Relaxed structures: Pm-3m TbHg(100) on Fm-3m ThN(100)

1 cell of TbHg(100) on 1 of ThN(100), with [001] along [011]; the film is strained by −1.2% and −1.2% in the plane and +1.6% along its normal. The learned potential PET-MAD placed the film on the substrate, for up to three pairs of terminations. DFT then relaxed up to 6 Å on each side of the interface, with the rest of the substrate held and the rest of the film rigid, and the same atoms of each slab alone.

The interface (4 Hg, 5 N, 4 Tb and 5 Th atoms), relaxed in r2SCAN+rVV10:
18
Lattice="3.649 0 0 0 3.649 0 0 0 40.32" pbc="T T F"
N 1.83 1.828 7.521
Th 0.003 3.646 7.453
N 0.003 0.001 9.831
Th 1.827 1.822 9.972
Th 0 0 12.476
N 1.825 1.825 12.476
N 0.001 0 15.001
Th 1.825 1.824 15.068
Th 0.002 0 17.549
N 1.827 1.825 17.608
Tb 1.828 1.824 19.948
Hg 0.005 0 21.721
Tb 1.83 1.824 23.662
Hg 0.006 0 25.505
Tb 1.831 1.824 27.381
Hg 0.01 0.006 29.271
Tb 1.831 1.82 31.159
Hg 0.006 3.643 32.851

The strained slab of Pm-3m TbHg(100) alone (4 Hg and 4 Tb atoms), relaxed in r2SCAN+rVV10:
8
Lattice="3.649 0 0 0 3.649 0 0 0 25.92" pbc="T T F"
Tb 1.837 1.827 6.653
Hg 0.012 0.002 8.271
Tb 1.835 1.827 10.248
Hg 0.01 0.002 12.062
Tb 1.834 1.827 13.938
Hg 0.014 0.009 15.828
Tb 1.834 1.822 17.716
Hg 0.009 3.645 19.409

The interface (4 Hg, 5 N, 4 Tb and 5 Th atoms), relaxed in r2SCAN+rVV10:
18
Lattice="3.649 0 0 0 3.649 0 0 0 40.32" pbc="T T F"
Th 0.003 3.646 7.421
N 1.83 1.828 7.489
N 0.003 0.001 9.799
Th 1.827 1.822 9.94
Th 0 0 12.444
N 1.825 1.825 12.444
Th 1.825 1.826 14.959
N 0.001 0.001 15.223
N 1.825 1.827 17.346
Th 0.002 0.002 17.679
Hg 1.83 1.83 20.108
Tb 0.005 0.006 21.809
Hg 1.831 1.832 23.707
Tb 0.007 0.008 25.562
Hg 1.831 1.832 27.438
Tb 0.007 0.004 29.273
Hg 1.831 1.835 31.263
Tb 0.008 0.004 32.981

The strained slab of Pm-3m TbHg(100) alone (4 Hg and 4 Tb atoms), relaxed in r2SCAN+rVV10:
8
Lattice="3.649 0 0 0 3.649 0 0 0 25.92" pbc="T T F"
Hg 1.836 1.837 6.483
Tb 0.012 0.013 8.226
Hg 1.837 1.841 10.118
Tb 0.012 0.015 11.983
Hg 1.836 1.84 13.86
Tb 0.012 0.012 15.694
Hg 1.837 1.843 17.685
Tb 0.013 0.011 19.403
